Relaxed point defects in InCdLiI4 (Pnma)

Each is one defect in a periodic cell, named by the atoms that it adds and removes. Nearby atoms may have rearranged, and its site needn't be the most stable one. Unless it was free, the lattice is the bulk crystal's, which may come from another functional.

In in place of one I atom (Cd12I47In13Li12, charge +1, atomic moments summing to 0.4 μB), relaxed in r2SCAN:
84
Lattice="0 -12.9808 0 -13.6748 0 0 0 0 -16.7207" pbc="T T T"
I -5.141 -11.893 -16.308
I -5.158 -7.573 -16.167
I -5.169 -3.238 -16.209
I -1.118 -11.91 -15.422
I -1.133 -3.22 -15.364
Li -12.713 -9.765 -15.296
I -1.111 -7.611 -15.325
Li -12.727 -1.091 -15.338
Cd -8.022 -11.887 -15.225
Li -12.734 -5.396 -15.224
Cd -8.066 -3.269 -15.165
Cd -8.031 -7.574 -15.068
I -10.872 -11.916 -14.327
I -10.852 -3.253 -14.29
I -10.812 -7.584 -14.127
In -3.154 -9.777 -13.794
In -3.133 -5.413 -13.773
In -3.227 -1.065 -13.829
I -7.197 -1.016 -13.304
I -7.223 -9.821 -13.232
I -7.179 -5.365 -13.23
I -0.346 -9.813 -11.812
I -0.296 -5.395 -11.844
I -0.498 -1.053 -11.81
In -10.259 -9.974 -11.553
In -10.627 -1.098 -11.497
In -9.933 -5.358 -11.329
I -3.869 -7.576 -10.915
I -3.959 -3.325 -10.872
I -4.204 -11.895 -10.707
In -8.063 -12.415 -10.585
Cd -1.051 -7.571 -9.953
Cd -1.375 -11.889 -9.915
Li -5.746 -5.56 -9.88
Cd -1.156 -3.287 -9.922
I -7.898 -7.635 -9.797
I -7.99 -2.83 -9.763
Li -5.578 -9.466 -9.724
Li -5.447 -1.327 -9.598
I -11.917 -7.602 -8.858
I -11.909 -11.939 -8.795
I -11.984 -3.237 -8.817
I -1.678 -9.726 -7.85
I -1.682 -5.436 -7.876
I -1.708 -1.093 -7.842
I -5.769 -5.349 -7.066
I -5.789 -9.741 -6.966
Li -7.831 -7.517 -6.967
Li -7.842 -3.172 -6.935
I -5.762 -0.999 -6.873
Cd -12.463 -9.747 -6.76
Cd -12.484 -5.425 -6.756
Cd -12.485 -1.082 -6.727
Li -7.675 -11.861 -6.104
I -9.672 -5.39 -5.91
I -9.675 -9.704 -5.813
I -9.69 -1.084 -5.763
In -3.705 -7.512 -5.36
In -3.566 -11.847 -5.329
In -3.662 -3.257 -5.311
I -13.334 -11.889 -4.879
I -13.318 -7.577 -4.898
I -13.329 -3.255 -4.878
I -6.479 -7.547 -3.46
I -6.49 -3.257 -3.467
I -6.48 -11.854 -3.447
In -10.503 -7.539 -3.029
In -10.496 -3.276 -3.024
In -10.531 -11.878 -2.944
I -2.867 -1.08 -2.558
I -2.857 -9.69 -2.516
I -2.86 -5.403 -2.469
Li -0.968 -11.878 -1.556
Cd -5.641 -9.663 -1.569
Cd -5.664 -5.405 -1.567
Cd -5.656 -1.113 -1.611
Li -0.974 -7.549 -1.48
Li -0.965 -3.265 -1.52
I -12.569 -9.71 -1.401
I -12.573 -1.086 -1.427
I -12.582 -5.424 -1.34
I -8.533 -9.696 -0.488
I -8.537 -5.442 -0.467
I -8.532 -1.096 -0.518

In in place of one I atom (Cd12I47In13Li12, charge -1, atomic moments summing to 0.5 μB), relaxed in r2SCAN:
84
Lattice="0 -12.9808 0 -13.6748 0 0 0 0 -16.7207" pbc="T T T"
I -5.275 -7.547 -16.325
I -5.126 -3.211 -16.297
I -5.096 -11.798 -15.847
I -1.115 -11.924 -15.364
I -1.172 -7.573 -15.42
I -1.107 -3.269 -15.393
Li -12.776 -5.414 -15.295
Li -12.772 -9.74 -15.185
Cd -8.068 -3.127 -15.169
Li -12.708 -1.063 -15.132
Cd -7.935 -11.862 -15.037
Cd -8.124 -7.473 -15.043
I -10.863 -3.212 -14.184
I -10.8 -11.879 -14.095
I -10.948 -7.489 -14.118
In -3.335 -9.741 -13.795
In -3.161 -5.388 -13.792
In -3.331 -1.023 -13.821
I -7.231 -5.325 -13.256
I -7.218 -1.111 -13.156
I -7.263 -9.619 -13.15
I -0.389 -5.428 -11.854
I -0.361 -1.096 -11.86
I -0.359 -9.742 -11.848
In -10.059 -1.097 -11.365
In -10.068 -9.707 -11.336
In -10.023 -5.369 -11.304
I -4.007 -11.903 -10.896
I -4.033 -3.263 -10.863
I -4.029 -7.573 -10.825
Cd -1.196 -11.921 -9.999
Cd -1.217 -7.607 -9.961
Cd -1.215 -3.258 -9.977
Li -5.852 -5.406 -9.864
I -7.954 -11.894 -9.777
Li -5.89 -9.7 -9.816
Li -5.871 -1.104 -9.841
I -7.968 -7.55 -9.691
I -7.958 -3.244 -9.679
I -11.972 -11.922 -8.884
I -11.977 -7.593 -8.881
I -11.954 -3.283 -8.9
I -1.705 -9.771 -7.89
I -1.694 -5.447 -7.87
I -1.684 -1.13 -7.901
I -5.69 -5.425 -7.054
Li -7.866 -11.936 -6.991
I -5.727 -1.076 -6.985
I -5.773 -9.807 -6.949
Cd -12.489 -9.766 -6.791
Li -7.76 -7.542 -6.843
Cd -12.495 -5.447 -6.806
Li -7.729 -3.278 -6.838
Cd -12.44 -1.13 -6.811
I -9.677 -9.746 -5.902
I -9.7 -5.426 -5.889
I -9.633 -1.105 -5.875
In -3.614 -11.997 -5.459
In -3.771 -7.651 -5.252
In -3.617 -3.287 -5.299
I -13.226 -11.963 -4.908
I -13.326 -7.622 -4.908
I -13.246 -3.294 -4.919
I -6.736 -7.294 -3.648
I -6.513 -3.256 -3.561
In -10.505 -7.598 -3.07
In -5.386 -11.668 -3.041
In -10.415 -3.265 -3.025
In -10.545 -11.887 -2.898
I -2.404 -1.342 -2.683
I -2.652 -9.95 -2.629
I -2.926 -5.535 -2.535
Cd -6.252 -9.499 -1.692
Cd -5.413 -1.101 -1.712
Li -0.922 -12.019 -1.556
Cd -5.734 -5.348 -1.632
Li -1.007 -7.68 -1.545
Li -0.808 -3.274 -1.501
I -12.586 -5.448 -1.431
I -12.567 -9.765 -1.341
I -12.384 -1.087 -1.269
I -8.615 -5.311 -0.468
I -8.483 -0.943 -0.43
I -8.834 -9.624 -0.267

In in place of one I atom (Cd12I47In13Li12, charge -3, atomic moments summing to 0.4 μB), relaxed in r2SCAN:
84
Lattice="0 -12.9808 0 -13.6748 0 0 0 0 -16.7207" pbc="T T T"
I -5.259 -7.641 -16.358
I -5.254 -3.295 -16.313
I -5.117 -11.931 -15.718
I -1.214 -7.559 -15.383
I -1.196 -3.287 -15.355
I -1.14 -11.884 -15.338
Li -12.803 -5.435 -15.29
Li -12.802 -9.675 -15.229
Cd -8.094 -7.651 -15.196
Li -12.796 -1.121 -15.1
Cd -8.017 -3.313 -14.993
Cd -7.997 -11.916 -14.88
I -10.928 -7.581 -14.179
I -10.929 -3.33 -14.034
I -10.843 -11.911 -13.883
In -3.338 -5.409 -13.904
In -3.33 -9.736 -13.796
In -3.347 -1.089 -13.766
I -7.254 -5.511 -13.239
I -7.238 -9.653 -13.085
I -7.174 -1.17 -12.984
I -0.409 -9.701 -11.86
I -0.394 -1.095 -11.859
I -0.478 -5.435 -11.836
In -10.114 -9.696 -11.292
In -10.122 -5.448 -11.294
In -10.076 -1.118 -11.253
I -3.996 -11.901 -10.947
I -4.054 -7.552 -10.854
I -4.047 -3.276 -10.86
Cd -1.208 -11.876 -10
Cd -1.241 -3.258 -9.954
Li -6.003 -1.142 -9.972
Li -5.975 -9.653 -9.949
Cd -1.246 -7.584 -9.909
Li -5.896 -5.432 -9.842
I -7.984 -11.851 -9.741
I -7.999 -7.525 -9.661
I -8.002 -3.345 -9.701
I -12.001 -11.875 -8.969
I -12.01 -7.566 -8.869
I -12.025 -3.279 -8.927
I -1.671 -9.749 -7.878
I -1.687 -1.071 -7.918
I -1.686 -5.398 -7.825
I -5.666 -1.067 -7.168
I -5.65 -9.651 -7.143
I -5.642 -5.38 -7.061
Li -7.662 -11.819 -6.87
Cd -12.413 -9.755 -6.753
Li -7.75 -7.523 -6.781
Cd -12.467 -5.388 -6.76
Li -7.688 -3.332 -6.806
Cd -12.517 -1.048 -6.806
I -9.587 -1.115 -6.428
I -9.612 -9.698 -5.927
I -9.683 -5.402 -5.924
In -3.7 -11.864 -5.275
In -3.737 -7.553 -5.165
In -3.751 -3.142 -5.21
I -13.133 -11.909 -4.928
I -13.3 -7.567 -4.914
I -13.233 -3.191 -4.908
In -6.383 -11.618 -3.861
I -6.723 -3.253 -3.678
I -6.668 -7.374 -3.613
In -8.627 -0.354 -3.345
In -10.516 -7.606 -2.962
In -10.413 -2.865 -2.792
I -2.606 -9.668 -2.598
I -3.014 -5.338 -2.573
I -2.614 -1.071 -2.55
Cd -5.632 -0.488 -1.809
Cd -5.755 -9.963 -1.726
Cd -5.831 -5.349 -1.665
Li -0.825 -11.821 -1.583
Li -0.817 -7.735 -1.495
Li -0.88 -3.101 -1.471
I -12.695 -5.43 -1.399
I -12.479 -9.726 -1.295
I -12.534 -1.07 -1.204
I -8.679 -5.436 -0.449
I -8.701 -9.878 -0.245
I -8.744 -1.14 -0.026

In in place of one Li atom (Cd12I48In13Li11, charge +2), loosely relaxed in r2SCAN:
84
Lattice="0 -12.9808 0 -13.6748 0 0 0 0 -16.7207" pbc="T T T"
I -5.171 -11.895 -16.299
I -5.156 -7.572 -16.23
I -5.157 -3.256 -16.229
I -1.107 -3.254 -15.352
I -1.134 -11.905 -15.33
I -1.108 -7.573 -15.345
Li -12.729 -9.747 -15.217
Li -12.734 -5.411 -15.212
Li -12.726 -1.077 -15.222
Cd -8.017 -11.9 -15.119
Cd -7.997 -7.571 -15.109
Cd -8 -3.246 -15.109
I -10.839 -11.9 -14.226
I -10.816 -7.58 -14.225
I -10.817 -3.236 -14.221
In -3.182 -9.727 -13.74
In -3.17 -5.413 -13.706
In -3.179 -1.105 -13.744
I -7.186 -5.409 -13.258
I -7.211 -9.757 -13.221
I -7.216 -1.064 -13.223
I -0.374 -9.741 -11.829
I -0.327 -5.403 -11.816
I -0.378 -1.082 -11.818
In -10.169 -9.641 -11.527
In -10.169 -1.185 -11.522
In -9.955 -5.416 -11.344
I -4.067 -11.902 -10.877
I -3.977 -7.55 -10.855
I -3.979 -3.266 -10.847
Cd -1.264 -11.9 -9.985
Li -5.822 -9.656 -10.011
Cd -1.171 -7.555 -9.956
Cd -1.181 -3.266 -9.951
Li -5.819 -1.163 -10.003
Li -5.85 -5.412 -9.845
I -7.935 -3.23 -9.752
I -7.932 -7.594 -9.746
I -8.014 -11.898 -9.638
I -12.017 -11.898 -8.863
I -11.962 -7.618 -8.854
I -11.966 -3.202 -8.855
I -1.777 -9.745 -7.882
I -1.785 -1.088 -7.884
I -1.654 -5.407 -7.83
I -5.688 -9.824 -7.02
I -5.669 -5.407 -6.984
I -5.691 -0.995 -7.02
Cd -12.641 -9.765 -6.854
Li -7.819 -7.405 -6.941
Li -7.809 -3.406 -6.946
Cd -12.649 -1.061 -6.864
In -7.708 -11.894 -6.785
Cd -12.473 -5.415 -6.79
I -9.561 -9.773 -5.938
I -9.67 -5.408 -5.866
I -9.563 -1.035 -5.946
In -3.393 -11.899 -5.167
In -3.577 -7.521 -5.219
In -3.573 -3.3 -5.21
I -13.26 -11.906 -4.902
I -13.222 -7.631 -4.909
I -13.222 -3.198 -4.913
I -6.517 -11.892 -3.563
I -6.467 -7.571 -3.498
I -6.469 -3.245 -3.502
In -10.486 -3.269 -2.86
In -10.525 -11.904 -2.791
In -10.492 -7.558 -2.849
I -2.868 -9.747 -2.496
I -2.854 -5.409 -2.531
I -2.868 -1.065 -2.499
Cd -5.706 -9.705 -1.594
Cd -5.697 -5.41 -1.578
Cd -5.709 -1.11 -1.591
Li -0.984 -3.223 -1.452
Li -0.998 -11.901 -1.415
I -12.572 -9.749 -1.35
Li -0.985 -7.597 -1.445
I -12.563 -5.412 -1.388
I -12.572 -1.079 -1.355
I -8.552 -9.732 -0.492
I -8.55 -5.406 -0.493
I -8.553 -1.084 -0.49

In in place of one Li atom (Cd12I48In13Li11, charge +1, atomic moments summing to 0.7 μB), relaxed in r2SCAN:
84
Lattice="0 -12.9808 0 -13.6748 0 0 0 0 -16.7207" pbc="T T T"
I -5.152 -11.896 -16.263
I -5.149 -7.581 -16.224
I -5.153 -3.245 -16.222
I -1.114 -3.245 -15.352
I -1.125 -11.904 -15.341
I -1.114 -7.578 -15.347
Li -12.726 -9.742 -15.225
Li -12.73 -5.41 -15.221
Li -12.723 -1.084 -15.229
Cd -8.02 -11.899 -15.134
Cd -8.007 -7.568 -15.124
Cd -8.012 -3.247 -15.124
I -10.841 -11.9 -14.229
I -10.826 -7.579 -14.228
I -10.824 -3.239 -14.225
In -3.183 -9.734 -13.722
In -3.182 -5.413 -13.713
In -3.183 -1.096 -13.729
I -7.21 -9.746 -13.234
I -7.193 -5.408 -13.249
I -7.212 -1.074 -13.237
I -0.359 -9.738 -11.836
I -0.349 -5.408 -11.836
I -0.365 -1.083 -11.827
In -10.108 -9.682 -11.468
In -10.108 -1.138 -11.458
In -9.986 -5.415 -11.359
I -4.016 -11.9 -10.866
I -3.977 -7.555 -10.862
I -3.983 -3.259 -10.861
Cd -1.203 -11.901 -9.963
Li -5.825 -9.673 -9.95
Cd -1.167 -7.563 -9.962
Cd -1.179 -3.258 -9.958
Li -5.829 -1.145 -9.946
Li -5.863 -5.411 -9.84
I -7.949 -11.9 -9.741
I -7.944 -7.586 -9.748
I -7.95 -3.24 -9.747
I -11.97 -7.583 -8.868
I -11.975 -3.24 -8.868
I -11.956 -11.901 -8.845
I -1.712 -9.74 -7.883
I -1.682 -5.414 -7.872
I -1.721 -1.087 -7.881
I -5.633 -9.674 -7.034
I -5.699 -5.408 -6.99
I -5.638 -1.151 -7.031
Li -7.819 -7.451 -6.92
Li -7.813 -3.362 -6.922
Cd -12.561 -9.737 -6.803
Cd -12.494 -5.412 -6.784
Cd -12.565 -1.088 -6.81
In -7.709 -11.898 -6.739
I -9.709 -9.65 -5.855
I -9.686 -5.407 -5.873
I -9.709 -1.166 -5.858
In -3.595 -7.519 -5.279
In -3.59 -3.304 -5.271
In -3.503 -11.9 -5.25
I -13.298 -11.9 -4.892
I -13.303 -7.58 -4.89
I -13.304 -3.245 -4.891
I -6.468 -11.897 -3.503
I -6.468 -7.573 -3.476
I -6.471 -3.245 -3.484
In -10.514 -3.268 -2.954
In -10.548 -11.901 -2.895
In -10.524 -7.556 -2.935
I -2.859 -9.748 -2.503
I -2.848 -5.411 -2.469
I -2.86 -1.066 -2.504
Cd -5.676 -9.714 -1.584
Cd -5.68 -5.41 -1.579
Cd -5.681 -1.103 -1.582
Li -0.979 -7.581 -1.457
Li -0.978 -3.239 -1.462
Li -0.992 -11.903 -1.441
I -12.574 -9.74 -1.36
I -12.57 -5.41 -1.359
I -12.572 -1.081 -1.362
I -8.54 -9.73 -0.507
I -8.543 -5.405 -0.498
I -8.546 -1.083 -0.508

In in place of one Cd atom (Cd11I48In13Li12, charge +1), loosely relaxed in r2SCAN:
84
Lattice="0 -12.9808 0 -13.6748 0 0 0 0 -16.7207" pbc="T T T"
I -5.188 -11.902 -16.172
I -5.175 -7.598 -16.22
I -5.182 -3.232 -16.217
I -1.071 -11.895 -15.33
Li -12.711 -9.665 -15.297
I -1.112 -7.562 -15.346
Li -12.683 -5.408 -15.265
I -1.111 -3.254 -15.349
Li -12.726 -1.136 -15.306
In -8.003 -11.903 -15.163
Cd -8.034 -7.524 -15.144
Cd -8.039 -3.304 -15.137
I -10.753 -11.898 -14.307
I -10.816 -7.581 -14.23
I -10.813 -3.241 -14.226
In -3.114 -9.724 -13.674
In -3.155 -5.405 -13.683
In -3.105 -1.089 -13.681
I -7.234 -9.813 -13.306
I -7.231 -1.017 -13.31
I -7.181 -5.414 -13.248
I -0.341 -9.736 -11.831
I -0.353 -5.408 -11.829
I -0.344 -1.079 -11.825
In -10.024 -5.413 -11.352
In -10.055 -9.731 -11.219
In -10.056 -1.099 -11.226
I -3.988 -11.903 -10.839
I -3.986 -7.582 -10.843
I -3.985 -3.238 -10.843
Cd -1.18 -11.899 -9.942
Cd -1.177 -7.569 -9.945
Cd -1.177 -3.248 -9.943
Li -5.799 -9.752 -9.779
I -7.932 -7.604 -9.769
Li -5.813 -5.409 -9.834
I -7.931 -3.227 -9.772
Li -5.797 -1.071 -9.781
I -7.945 -11.903 -9.727
I -11.974 -11.898 -8.857
I -11.97 -7.572 -8.862
I -11.968 -3.244 -8.86
I -1.693 -9.735 -7.87
I -1.689 -5.41 -7.862
I -1.688 -1.089 -7.867
I -5.734 -9.742 -6.955
I -5.742 -5.404 -6.994
I -5.733 -1.076 -6.957
Li -7.846 -11.899 -6.891
Li -7.837 -7.58 -6.9
Li -7.838 -3.237 -6.904
Cd -12.497 -9.732 -6.773
Cd -12.495 -5.41 -6.77
Cd -12.497 -1.086 -6.772
I -9.691 -9.736 -5.885
I -9.69 -5.411 -5.877
I -9.69 -1.081 -5.886
In -3.651 -11.897 -5.386
In -3.676 -7.559 -5.378
In -3.676 -3.251 -5.372
I -13.321 -11.901 -4.904
I -13.32 -7.572 -4.895
I -13.315 -3.246 -4.893
I -6.501 -7.572 -3.46
I -6.509 -3.242 -3.463
I -6.46 -11.895 -3.423
In -10.546 -11.895 -3.07
In -10.543 -3.253 -3.053
In -10.549 -7.568 -3.049
I -2.825 -9.74 -2.471
I -2.864 -5.413 -2.469
I -2.819 -1.079 -2.47
Cd -5.601 -9.701 -1.634
Cd -5.659 -5.408 -1.597
Cd -5.6 -1.114 -1.63
Li -0.958 -11.897 -1.464
Li -0.988 -7.565 -1.472
Li -0.987 -3.257 -1.475
I -12.564 -9.728 -1.397
I -12.567 -5.408 -1.393
I -12.564 -1.086 -1.399
I -8.528 -9.811 -0.452
I -8.552 -5.404 -0.521
I -8.535 -1.016 -0.451

In in place of one Cd atom (Cd11I48In13Li12, charge -1), relaxed in r2SCAN:
84
Lattice="0 -12.9808 0 -13.6748 0 0 0 0 -16.7207" pbc="T T T"
I -5.095 -11.901 -16.369
I -5.099 -7.572 -16.261
I -5.1 -3.264 -16.269
I -1.204 -11.898 -15.38
I -1.109 -7.572 -15.329
I -1.107 -3.24 -15.332
Li -12.754 -9.791 -15.152
Li -12.681 -5.409 -15.232
Li -12.75 -1.018 -15.154
In -8.206 -11.908 -15.093
Cd -7.984 -7.606 -15.149
Cd -7.983 -3.215 -15.15
I -10.81 -7.59 -14.269
I -10.805 -3.23 -14.279
I -11.218 -11.901 -13.806
In -3.266 -9.735 -13.712
In -3.173 -5.406 -13.735
In -3.249 -1.081 -13.729
I -7.2 -5.411 -13.281
I -7.091 -9.556 -13.118
I -7.088 -1.275 -13.113
I -0.424 -9.694 -11.803
I -0.363 -5.405 -11.823
I -0.424 -1.119 -11.796
In -9.975 -9.684 -11.412
In -9.958 -5.405 -11.366
In -9.964 -1.137 -11.408
I -4.004 -11.899 -10.864
I -3.995 -7.547 -10.83
I -3.995 -3.262 -10.83
Cd -1.199 -11.897 -9.951
Li -5.94 -9.692 -9.932
Cd -1.202 -7.563 -9.938
Cd -1.205 -3.249 -9.937
Li -5.934 -1.128 -9.924
I -7.972 -11.902 -9.751
Li -5.873 -5.407 -9.807
I -7.963 -7.51 -9.637
I -7.96 -3.307 -9.632
I -11.988 -11.897 -8.861
I -11.999 -7.566 -8.852
I -12.003 -3.245 -8.845
I -1.684 -5.408 -7.872
I -1.698 -9.747 -7.85
I -1.696 -1.069 -7.85
I -5.718 -9.732 -7.043
I -5.669 -5.41 -6.985
I -5.713 -1.085 -7.036
Li -7.789 -11.9 -6.89
Cd -12.476 -9.739 -6.766
Li -7.789 -7.551 -6.815
Cd -12.472 -5.409 -6.762
Li -7.783 -3.267 -6.805
Cd -12.479 -1.08 -6.762
I -9.671 -9.738 -5.856
I -9.659 -5.41 -5.888
I -9.673 -1.08 -5.85
In -3.69 -11.898 -5.399
In -3.61 -7.582 -5.392
In -3.601 -3.238 -5.388
I -13.297 -11.899 -4.874
I -13.315 -7.571 -4.899
I -13.318 -3.248 -4.896
I -6.482 -11.898 -3.539
I -6.391 -7.556 -3.54
I -6.392 -3.27 -3.541
In -10.447 -7.557 -2.953
In -10.447 -3.265 -2.961
In -10.483 -11.898 -2.945
I -2.829 -9.725 -2.556
I -2.825 -1.099 -2.555
I -2.799 -5.41 -2.515
Cd -5.65 -9.75 -1.627
Cd -5.621 -5.416 -1.612
Cd -5.65 -1.075 -1.632
Li -1.02 -11.898 -1.493
Li -0.97 -7.574 -1.465
Li -0.967 -3.243 -1.469
I -12.557 -9.739 -1.33
I -12.558 -5.409 -1.341
I -12.55 -1.077 -1.334
I -8.522 -9.534 -0.683
I -8.515 -1.296 -0.698
I -8.48 -5.408 -0.523

Li in place of one Cd atom (Cd23I96In24Li25, charge -1), relaxed in r2SCAN:
168
Lattice="-13.6748 -12.9808 0 13.6748 -12.9808 0 0 -12.9808 16.7207" pbc="T T T"
I -5.14 -20.561 0.502
I -5.122 -16.248 0.512
I 8.535 -16.226 0.502
I -5.135 -11.903 0.5
I 8.524 -11.903 0.504
I -5.122 -7.557 0.509
I -1.147 -24.878 1.369
I -1.1 -20.561 1.388
I -1.104 -16.229 1.386
I -1.092 -11.899 1.39
I -1.105 -7.569 1.383
I -1.103 -3.234 1.38
Li 1.045 -22.789 1.519
Li 1 -18.396 1.482
Li 0.993 -14.064 1.48
Li -12.634 -13.987 1.511
Li 0.993 -9.735 1.48
Li 0.998 -5.402 1.479
Cd 5.676 -20.643 1.6
Cd -8.001 -16.151 1.598
Cd 5.654 -16.248 1.587
Li -8.015 -11.914 1.607
Cd 5.653 -11.904 1.584
Cd 5.652 -7.56 1.586
I 2.857 -24.885 2.489
I 2.849 -20.549 2.476
I -10.826 -16.236 2.474
I 2.846 -16.221 2.484
I 2.854 -11.901 2.488
I 2.845 -7.579 2.485
In -3.166 -22.708 3.012
In -3.155 -18.395 2.995
In 10.511 -14.065 3.007
In -3.211 -14.046 2.984
In -3.213 -9.749 2.986
In -3.156 -5.401 2.992
I -7.204 -18.386 3.46
I 6.472 -18.403 3.46
I -7.174 -14.055 3.47
I 6.47 -14.071 3.468
I -7.173 -9.758 3.473
I 6.47 -9.738 3.469
I -0.377 -27.04 4.899
I -0.378 -22.714 4.901
I -0.359 -18.392 4.899
I -0.358 -14.062 4.89
I -0.356 -9.73 4.89
I -0.358 -5.401 4.896
In 3.718 -22.776 5.187
In -9.958 -14.014 5.186
In -9.989 -18.36 5.354
In 3.689 -18.426 5.351
In 3.673 -14.075 5.362
In 3.673 -9.729 5.363
I -3.994 -24.882 5.883
I 9.693 -20.552 5.861
I -3.994 -20.549 5.886
I -3.982 -16.225 5.865
I 9.679 -16.232 5.885
I -3.975 -11.897 5.851
Cd -1.188 -29.205 6.785
Cd -1.185 -24.879 6.79
Li 7.798 -22.716 6.827
Cd -1.187 -20.552 6.787
Cd -1.182 -16.222 6.776
Li -5.877 -14.067 6.828
Cd -1.175 -11.898 6.769
Cd -1.183 -7.574 6.775
Li -5.847 -22.715 6.887
Li -5.859 -18.372 6.879
Li 7.815 -18.41 6.878
Li 7.827 -14.07 6.886
I 5.742 -24.883 6.968
I -7.949 -20.561 6.988
I 5.728 -20.542 6.983
I -7.95 -16.246 6.989
I 5.724 -16.227 6.989
I 5.725 -11.904 6.992
I 1.693 -29.206 7.86
I 1.697 -24.878 7.859
I -11.98 -20.554 7.862
I 1.693 -20.55 7.861
I 1.696 -16.222 7.863
I 1.698 -11.899 7.867
I -1.704 -27.043 8.871
I -1.703 -22.719 8.87
I -1.702 -18.388 8.865
I 11.975 -18.393 8.865
I -1.694 -14.059 8.862
I -1.694 -9.74 8.863
I -5.729 -27.047 9.73
I -5.73 -22.711 9.731
I 7.947 -22.717 9.71
I -5.731 -18.386 9.733
I 7.944 -18.391 9.732
I -5.727 -14.063 9.71
Li -7.834 -24.88 9.844
Li 5.831 -24.881 9.797
Li -7.84 -20.551 9.833
Li 5.829 -20.555 9.805
Li -7.846 -16.227 9.809
Li 5.834 -16.229 9.833
Cd 1.184 -31.37 9.945
Cd 1.186 -27.041 9.933
Cd 1.186 -22.722 9.933
Cd 1.181 -18.394 9.944
Cd 1.186 -14.064 9.961
Cd 1.186 -9.736 9.961
I 3.991 -27.041 10.843
I 3.989 -22.72 10.842
I -9.684 -18.384 10.843
I 3.988 -18.397 10.842
I -9.68 -22.713 10.852
I 3.995 -14.063 10.853
In 9.986 -24.88 11.345
In -3.693 -29.204 11.383
In -3.699 -24.88 11.4
In -3.692 -20.555 11.383
In 9.983 -20.555 11.353
In -3.69 -16.225 11.354
I 0.361 -33.533 11.833
I 0.361 -29.206 11.829
I 0.36 -24.883 11.827
I 0.36 -20.561 11.829
I 0.362 -16.232 11.832
I 0.378 -11.9 11.843
I -6.491 -24.879 13.228
I -6.456 -29.206 13.254
I 7.205 -29.209 13.259
I 7.202 -24.878 13.253
I -6.457 -20.552 13.254
I 7.205 -20.551 13.259
In 3.154 -29.22 13.727
In 3.146 -24.883 13.718
In 3.153 -20.544 13.727
In 3.199 -33.556 13.764
In -10.463 -24.879 13.806
In 3.197 -16.205 13.759
I -2.846 -31.382 14.245
I -2.871 -27.047 14.239
I -2.872 -22.711 14.234
I 10.829 -22.72 14.241
I -2.848 -18.38 14.246
I -2.847 -14.061 14.239
Cd -5.657 -31.359 15.146
Cd 8.019 -27.047 15.139
Cd 8.021 -22.714 15.139
Cd -5.66 -18.404 15.146
Cd -5.695 -27.01 15.19
Cd -5.695 -22.752 15.189
Li -0.99 -33.542 15.264
Li -1.013 -29.207 15.26
I 1.1 -27.048 15.35
Li -1.036 -24.88 15.265
Li 12.681 -24.879 15.252
Li -1.012 -20.554 15.258
Li -0.991 -16.219 15.257
I 1.114 -35.702 15.373
I 1.111 -31.373 15.358
I 1.1 -22.72 15.35
I 1.111 -18.39 15.356
I 1.113 -14.059 15.368
I 5.153 -31.378 16.232
I -8.532 -27.07 16.201
I 5.14 -27.047 16.224
I -8.53 -22.698 16.201
I 5.141 -22.717 16.223
I 5.153 -18.387 16.23
